Relaxed structures: Cmcm HfSi2(021) on Pm-3m LaZn(110)

2 cells of HfSi2(021) on 3 of LaZn(110), with [100] along [001]; the film is strained by +2.4% and −2.5% in the plane and −0.2% along its normal. The learned potential PET-MAD placed the film on the substrate, for up to three pairs of terminations. DFT then relaxed up to 6 Å on each side of the interface, with the rest of the substrate held and the rest of the film rigid, and the same atoms of each slab alone.

The interface (16 Hf, 15 La, 32 Si and 15 Zn atoms), relaxed in r2SCAN+rVV10:
78
Lattice="3.7364 0 0 0 15.8522 0 0 0 38.4" pbc="T T F"
La 3.735 5.269 7.045
La 3.735 10.554 7.045
La 3.735 15.838 7.045
Zn 1.872 2.626 7.176
Zn 1.872 7.91 7.176
Zn 1.872 13.194 7.176
Zn 1.873 0.005 9.554
Zn 1.873 5.289 9.554
Zn 1.873 10.573 9.554
La 0.002 2.642 9.727
La 0.002 7.926 9.727
La 0.002 13.21 9.727
La 0 0 12.28
Zn 1.868 2.642 12.28
La 0 5.284 12.28
Zn 1.868 7.926 12.28
La 0 10.568 12.28
Zn 1.868 13.21 12.28
Zn 1.869 0.043 14.734
Zn 1.872 10.535 14.745
Zn 1.874 5.268 14.903
La 0.004 2.671 15.017
La 0.028 7.862 15.047
La 0.015 13.233 15.077
La 3.725 10.706 17.3
La 3.724 15.815 17.341
Zn 1.865 2.603 17.761
La 3.73 5.296 17.904
Zn 1.869 8.078 17.946
Zn 1.865 13.342 18.311
Si 3.733 2.304 19.3
Si 1.862 10.091 19.463
Si 1.861 6.559 19.938
Si 3.734 14.427 19.928
Hf 1.865 0.541 20.635
Hf 1.863 3.881 20.603
Hf 3.731 11.84 20.609
Hf 3.73 8.461 20.755
Si 3.729 5.779 21.383
Si 1.865 13.714 21.432
Si 3.73 2.436 21.742
Si 1.862 10.407 21.812
Si 3.732 0.267 22.64
Si 1.862 8.201 22.689
Si 1.861 4.953 23.092
Si 3.73 12.883 23.095
Hf 1.862 2.278 23.732
Hf 3.73 10.219 23.742
Hf 3.73 6.812 24.01
Hf 1.863 14.747 24.006
Si 3.729 4.14 24.662
Si 1.862 12.077 24.677
Si 3.731 0.874 25.038
Si 1.863 8.8 25.038
Si 1.863 6.619 25.96
Si 3.731 14.545 25.96
Si 1.859 3.364 26.307
Si 3.727 11.29 26.307
Hf 1.863 0.695 26.959
Hf 3.731 8.621 26.959
Hf 3.729 5.189 27.242
Hf 1.86 13.115 27.242
Si 3.733 2.544 27.886
Si 1.865 10.47 27.886
Si 1.862 7.244 28.313
Si 3.73 15.17 28.313
Si 1.863 5.048 29.208
Si 3.731 12.974 29.208
Si 1.861 1.689 29.604
Si 3.729 9.615 29.604
Hf 3.729 6.928 30.242
Hf 1.861 14.854 30.242
Hf 3.731 3.567 30.443
Hf 1.863 11.493 30.443
Si 3.729 0.964 31.083
Si 1.861 8.89 31.083
Si 1.864 5.237 31.535
Si 3.733 13.163 31.535

The strained slab of Cmcm HfSi2(021) alone (16 Hf and 32 Si atoms), relaxed in r2SCAN+rVV10:
48
Lattice="3.7364 0 0 0 15.8522 0 0 0 25.6" pbc="T T F"
Si 3.609 2.254 6.782
Si 1.741 10.18 6.782
Si 1.741 6.539 7.13
Si 3.609 14.465 7.13
Hf 1.741 3.934 7.823
Hf 3.609 11.86 7.823
Hf 1.741 0.598 8.069
Hf 3.609 8.524 8.069
Si 3.609 5.843 8.637
Si 1.741 13.769 8.637
Si 3.609 2.465 9.105
Si 1.741 10.391 9.105
Si 3.609 0.258 9.969
Si 1.741 8.184 9.969
Si 1.741 4.998 10.373
Si 3.609 12.925 10.373
Hf 1.741 2.329 11.045
Hf 3.609 10.255 11.044
Hf 3.609 6.834 11.33
Hf 1.741 14.76 11.33
Si 3.609 4.187 11.975
Si 1.74 12.113 11.975
Si 3.61 0.9 12.344
Si 1.742 8.826 12.344
Si 1.742 6.645 13.265
Si 3.61 14.571 13.265
Si 1.737 3.39 13.613
Si 3.605 11.316 13.613
Hf 1.741 0.721 14.265
Hf 3.61 8.647 14.265
Hf 3.607 5.215 14.548
Hf 1.739 13.142 14.548
Si 3.612 2.571 15.192
Si 1.744 10.497 15.192
Si 1.74 7.27 15.619
Si 3.608 15.196 15.619
Si 1.741 5.075 16.514
Si 3.61 13.001 16.514
Si 1.74 1.715 16.91
Si 3.608 9.642 16.91
Hf 3.607 6.954 17.548
Hf 1.739 14.88 17.548
Hf 3.61 3.593 17.748
Hf 1.741 11.519 17.748
Si 3.608 0.99 18.389
Si 1.74 8.916 18.389
Si 1.743 5.263 18.841
Si 3.611 13.189 18.841
